Relaxed structures from a DFT study of interstitial H in a stack of amorphous SiO2 between Mo(110) electrodes with 1.8 more O per nm²

They can include metastable forms and reference structures, such as a clean host or a free molecule. Learned potentials proposed many of the starting structures, and made any amorphous part.

A periodic cell (HMo80O88Si42), relaxed in HSE06:
211
Lattice="10.3305 0 0 -0.961 10.8722 0 0.6395 -0.0669 28.3016" pbc="T T T"
Mo 0.241 2.469 0.031
Mo 0.139 5.177 0.023
Mo 2.961 1.776 0.126
Mo 8.018 3.124 0.083
Mo 5.334 3.799 0.098
Mo 2.771 4.336 0.097
Mo 7.763 5.904 0.138
Mo 5.11 6.482 0.078
Mo 2.457 7.204 0.079
Mo -0.083 7.822 0.108
Mo 7.383 8.583 0.081
Mo -0.44 10.677 0.067
Mo 8.17 0.469 0.159
Mo 2.118 9.891 0.225
Mo 4.395 0.009 2.171
Mo 9.381 1.399 2.213
Mo 6.738 2.113 2.237
Mo 1.456 3.446 2.227
Mo 9.146 4.119 2.241
Mo 6.523 4.808 2.225
Mo 3.88 5.487 2.191
Mo 8.911 6.826 2.213
Mo 6.237 7.532 2.192
Mo 3.633 8.184 2.239
Mo 0.987 8.888 2.239
Mo 8.689 9.548 2.191
Mo 6.033 10.272 2.212
Mo 1.673 0.748 2.273
Mo 4.154 2.751 2.252
Mo 1.221 6.148 2.251
Mo 8.197 0.39 4.433
Mo 5.57 1.066 4.447
Mo 2.909 1.729 4.438
Mo 7.977 3.103 4.435
Mo 5.312 3.788 4.447
Mo 2.674 4.455 4.434
Mo 7.711 5.827 4.436
Mo 5.062 6.504 4.441
Mo 2.44 7.177 4.435
Mo -0.215 7.868 4.444
Mo 7.471 8.551 4.429
Mo 4.833 9.216 4.422
Mo -0.463 10.602 4.448
Mo 0.25 2.45 4.47
Mo 0.027 5.162 4.466
Mo 2.192 9.903 4.453
Mo 4.371 0.042 6.603
Mo 3.844 5.491 6.646
Mo 6.27 7.528 6.591
Mo 1.006 8.892 6.616
Mo 1.682 0.749 6.676
Mo 9.396 1.424 6.712
Mo 6.728 2.078 6.673
Mo 4.083 2.76 6.676
Mo 1.459 3.448 6.665
Mo 9.126 4.144 6.684
Mo 6.51 4.776 6.651
Mo 1.219 6.154 6.689
Mo 8.887 6.872 6.652
Mo 3.639 8.183 6.662
Mo 8.676 9.574 6.701
Mo 6.058 10.213 6.67
Mo 5.562 1 8.698
Mo 2.957 1.65 8.736
Mo 7.687 5.987 8.726
Mo 5.122 6.467 8.719
Mo 4.831 9.255 8.715
Mo 2.166 9.909 8.708
Mo 8.232 0.552 8.841
Mo -0.035 5.117 8.775
Mo -0.241 7.915 8.812
Mo 0.2 2.616 8.853
Mo 7.865 3.003 8.892
Mo 5.223 3.936 8.918
Mo 2.629 4.37 8.898
Mo 2.498 7.283 8.891
Mo 7.354 8.524 8.94
Mo -0.398 10.392 8.895
O 1.847 2.749 9.969
O 9.346 6.303 10.272
O 9.733 0.526 10.424
O 4.094 6.925 10.503
O 6.501 3.275 10.55
Si 1.216 8.746 10.765
Si 4.277 5.322 10.881
O 7.084 8.574 10.886
O 2.716 4.958 11.354
Si 9.796 6.558 11.839
O 0.652 7.654 11.881
O 1.786 9.846 11.87
Si 9.736 0.548 12.047
Si 6.538 3.965 12.014
O 5.295 4.996 12.17
O 8.114 4.45 12.305
O 0.232 5.196 12.381
Si 7.594 8.581 12.392
O 0.876 0.799 12.623
O 8.896 1.816 12.597
Si 1.759 4.701 12.613
O 8.562 7.277 12.658
O 8.305 10.016 12.685
O 1.898 3.155 13.073
O 4.031 9.869 13.14
O 6.696 2.926 13.309
Si 8.34 3.142 13.308
Si 2.429 10.112 13.287
O 6.373 8.571 13.512
Si 1.719 1.662 13.658
O 3.06 0.75 13.844
O 2.343 5.564 13.85
Si 5.144 9.351 14.171
O 1.972 9.028 14.447
O 9.192 3.455 14.663
O 5.529 10.672 15.027
O 0.969 1.891 15.101
O 4.4 8.287 15.238
Si 2.342 5.295 15.421
O 5.37 2.333 15.482
Si 2.78 8.319 15.633
Si 0.077 3.111 15.711
O 3.744 4.545 15.787
O 1.056 4.418 15.909
Si 6.261 1.057 15.986
O 2.357 6.808 16.047
O 7.729 1.563 16.389
Si 4.9 3.599 16.365
H 5.047 7.428 16.402
O 6.247 4.508 16.717
O 2.705 9.221 16.967
O 9.81 2.679 17.186
O 5.243 6.88 17.237
O 5.538 0.608 17.365
Si 8.685 1.592 17.68
Si 6.452 5.703 17.75
O 0.309 9.848 17.747
O 4.351 3.004 17.762
O 9.316 0.133 17.945
O 7.958 6.205 17.983
Si 1.863 10.028 18.075
O 3.131 0.736 18.206
Si 4.542 1.495 18.298
Si 9.366 10.036 18.716
Si 4.416 6.728 18.784
O 2.894 6.242 18.88
O 8.727 8.551 18.866
O 7.807 1.876 19.04
O 5.551 5.598 19.113
O 0.179 6.556 19.094
Si 8.926 6.973 19.114
O 4.737 8.141 19.405
O 2.227 9.402 19.494
O 5.229 1.586 19.748
Si 1.579 6.263 19.913
Si 6.762 1.193 20.113
O 5.852 10.436 20.099
O 9.815 10.669 20.137
O 8.298 6.598 20.538
O 1.469 4.873 20.707
Si 5.213 9.069 20.658
O 1.948 7.386 21.006
Si 2.316 8.962 21.032
O 6.383 8.281 21.41
O 3.845 9.25 21.52
O 7.047 1.703 21.597
Si -0.192 10.51 21.733
Si 7.343 7.022 21.767
O 1.203 9.704 21.904
Si 1.328 4.324 22.239
O 6.428 5.785 22.169
O 10.325 3.396 22.314
O 8.842 9.74 22.303
O 1.008 1.008 22.531
O 2.573 3.339 22.635
O 8.219 7.409 23.055
Si 7.396 1.553 23.163
O 8.965 1.237 23.305
Si 10.349 2.066 23.265
O 4.917 4.172 23.282
O 1.294 5.554 23.285
Si 5.775 5.482 23.615
Si 8.372 8.914 23.613
O 6.485 0.447 23.897
O 7.243 2.971 23.864
Si 3.598 3.49 23.887
O 4.849 6.684 24.116
O 7.019 9.32 24.383
O 9.626 8.998 24.618
O 0.42 2.548 24.748
O 4.339 9.09 24.717
O 4.026 2.213 24.771
O 6.894 5.27 24.778
O 2.966 4.519 24.948
Si 1.784 5.614 24.869
Si 5.644 10.051 24.912
O 2.458 7.104 25.069
Si 4.032 7.567 25.194
Si 7.244 3.767 25.254
O 0.472 5.055 25.687
O 8.648 3.587 26.036
Si 10.37 3.449 26.107
O 6.016 3.22 26.164
Si 9.731 8.966 26.202
Si 4.523 2.369 26.364
O 5.712 10.432 26.478
O 4.589 7.443 26.743
O 0.879 9.253 26.797
O 9.239 7.555 26.885
O 8.799 10.078 26.974
O 2.445 5.569 27.247
Mo 5.53 9.113 28.171
Mo 6.146 0.869 28.288

A periodic cell (HMo80O88Si42, net moment 1 μB), relaxed in HSE06:
211
Lattice="10.3305 0 0 -0.961 10.8722 0 0.6395 -0.0669 28.3016" pbc="T T T"
Mo 0.243 2.443 0.038
Mo 8.177 0.445 0.149
Mo 2.978 1.758 0.116
Mo 8.013 3.108 0.074
Mo 5.342 3.78 0.08
Mo 2.775 4.317 0.09
Mo 7.764 5.884 0.119
Mo 5.129 6.452 0.067
Mo 2.463 7.19 0.076
Mo -0.07 7.791 0.102
Mo 7.379 8.567 0.066
Mo -0.432 10.66 0.058
Mo 2.118 9.875 0.206
Mo 9.389 1.381 2.202
Mo 6.747 2.097 2.227
Mo 4.165 2.732 2.24
Mo 1.463 3.431 2.211
Mo 9.158 4.102 2.225
Mo 6.534 4.788 2.218
Mo 3.892 5.467 2.178
Mo 1.236 6.131 2.241
Mo 8.925 6.802 2.192
Mo 6.249 7.513 2.183
Mo 3.647 8.168 2.224
Mo 0.997 8.871 2.227
Mo 8.698 9.527 2.18
Mo 6.043 10.256 2.201
Mo 3.445 10.861 2.155
Mo 1.684 0.727 2.264
Mo 8.205 0.376 4.418
Mo 5.579 1.051 4.436
Mo 2.921 1.711 4.423
Mo 7.988 3.085 4.425
Mo 5.323 3.772 4.436
Mo 2.686 4.438 4.426
Mo 7.725 5.805 4.423
Mo 5.072 6.489 4.429
Mo 2.449 7.159 4.42
Mo -0.203 7.848 4.431
Mo 7.484 8.53 4.413
Mo 4.841 9.201 4.41
Mo 2.203 9.885 4.44
Mo -0.454 10.584 4.433
Mo 0.26 2.435 4.459
Mo 0.037 5.144 4.451
Mo 4.382 0.027 6.591
Mo 6.524 4.758 6.634
Mo 3.853 5.477 6.63
Mo 8.902 6.855 6.644
Mo 6.281 7.511 6.572
Mo 1.017 8.875 6.602
Mo 1.692 0.736 6.663
Mo 9.404 1.41 6.695
Mo 6.738 2.067 6.663
Mo 4.092 2.748 6.668
Mo 1.47 3.432 6.652
Mo 9.142 4.126 6.683
Mo 1.233 6.137 6.681
Mo 3.646 8.169 6.651
Mo 8.689 9.561 6.68
Mo 6.066 10.197 6.654
Mo 5.574 0.977 8.689
Mo 2.966 1.638 8.721
Mo 7.708 5.975 8.716
Mo 5.137 6.453 8.693
Mo 4.837 9.25 8.702
Mo 2.175 9.894 8.697
Mo 8.241 0.538 8.81
Mo -0.019 5.102 8.768
Mo -0.227 7.902 8.796
Mo 0.208 2.577 8.858
Mo 7.87 2.999 8.891
Mo 5.23 3.935 8.902
Mo 2.64 4.352 8.903
Mo 2.506 7.273 8.872
Mo 7.373 8.514 8.93
Mo -0.387 10.394 8.855
O 1.867 2.742 9.959
O 9.357 6.297 10.247
O 9.798 0.625 10.346
O 6.519 3.314 10.519
O 4.11 6.947 10.458
O 7.114 8.576 10.832
Si 1.218 8.761 10.767
Si 4.275 5.346 10.871
O 2.711 4.998 11.321
Si 9.795 6.553 11.829
O 0.66 7.646 11.837
O 1.774 9.87 11.838
Si 9.776 0.615 11.99
Si 6.558 3.995 12.001
O 5.306 5.019 12.132
O 8.127 4.496 12.276
O 0.247 5.204 12.36
Si 7.613 8.624 12.357
O 8.913 1.875 12.506
O 0.903 0.858 12.576
Si 1.782 4.73 12.619
O 8.57 7.312 12.612
O 8.349 10.058 12.56
O 1.945 3.179 13.024
O 4.042 9.934 13.036
O 6.724 2.946 13.267
Si 8.368 3.178 13.286
Si 2.446 10.13 13.263
O 6.377 8.66 13.417
Si 1.753 1.698 13.636
O 3.079 0.773 13.797
O 2.37 5.593 13.836
Si 5.141 9.423 14.102
O 1.997 9.042 14.4
O 9.236 3.474 14.617
O 5.541 10.749 14.932
O 0.998 1.925 15.063
O 4.406 8.356 15.113
O 5.372 2.353 15.439
Si 2.392 5.332 15.427
Si 2.838 8.355 15.608
Si 0.112 3.143 15.697
O 3.768 4.551 15.763
Si 6.278 1.098 15.943
O 1.083 4.452 15.872
O 2.399 6.848 16.02
H 5.728 7.473 15.973
O 7.754 1.597 16.34
Si 4.994 3.666 16.328
O 6.544 7.236 16.433
O 6.356 4.551 16.475
O 2.729 9.307 16.898
O 9.844 2.679 17.15
O 5.586 0.626 17.329
Si 6.632 5.915 17.333
Si 8.712 1.585 17.632
O 4.481 3.047 17.742
O 0.34 9.899 17.713
O 9.332 0.118 17.861
O 8.109 6.014 18.025
Si 1.896 10.065 18.039
O 3.19 0.772 18.203
Si 4.608 1.531 18.265
O 5.444 5.781 18.437
Si 9.363 10.009 18.646
O 8.744 8.523 18.785
O 7.863 1.843 19.015
O 2.827 6.149 19.008
O 0.177 6.57 19.144
Si 8.924 6.939 19.083
Si 4.388 6.446 19.447
O 4.754 8.047 19.389
O 2.219 9.391 19.449
O 5.29 1.592 19.729
Si 1.53 6.273 19.992
O 5.864 10.392 20.021
Si 6.812 1.145 20.064
O 9.758 10.654 20.093
O 8.274 6.671 20.536
Si 5.199 9.036 20.592
O 1.33 4.92 20.846
Si 2.308 8.993 20.996
O 1.894 7.431 21.071
O 6.347 8.317 21.47
O 3.839 9.284 21.473
O 7.134 1.603 21.573
Si -0.21 10.536 21.672
Si 7.329 7.061 21.759
O 1.213 9.792 21.858
O 6.447 5.792 22.178
Si 1.234 4.363 22.347
O 8.847 9.767 22.311
O 0.948 1.05 22.472
O 10.23 3.437 22.46
O 2.49 3.365 22.701
Si 7.398 1.517 23.149
O 8.201 7.423 23.07
Si 10.329 2.053 23.309
O 4.878 4.19 23.269
O 8.952 1.223 23.443
O 1.238 5.561 23.437
Si 5.769 5.48 23.599
Si 8.377 8.928 23.601
O 7.184 2.954 23.814
O 6.465 0.444 23.914
Si 3.571 3.505 23.891
O 4.856 6.678 24.145
O 7.045 9.339 24.421
O 9.638 8.99 24.615
O 4.016 2.212 24.759
O 0.469 2.499 24.803
O 6.868 5.237 24.786
O 4.35 9.09 24.76
Si 5.658 10.052 24.915
O 2.986 4.509 25.009
Si 1.803 5.606 24.983
Si 7.229 3.726 25.21
O 2.474 7.107 25.15
Si 4.05 7.564 25.213
O 0.485 5.025 25.828
O 8.637 3.535 25.998
Si 10.348 3.396 26.12
O 6.028 3.166 26.168
Si 9.744 8.943 26.189
Si 4.519 2.346 26.334
O 5.721 10.436 26.496
O 4.623 7.444 26.773
O 0.887 9.23 26.805
O 9.252 7.536 26.89
O 8.821 10.053 26.986
O 2.469 5.557 27.237
Mo 5.547 9.092 28.154
Mo 6.16 0.852 28.271
Mo 0.773 5.068 28.273
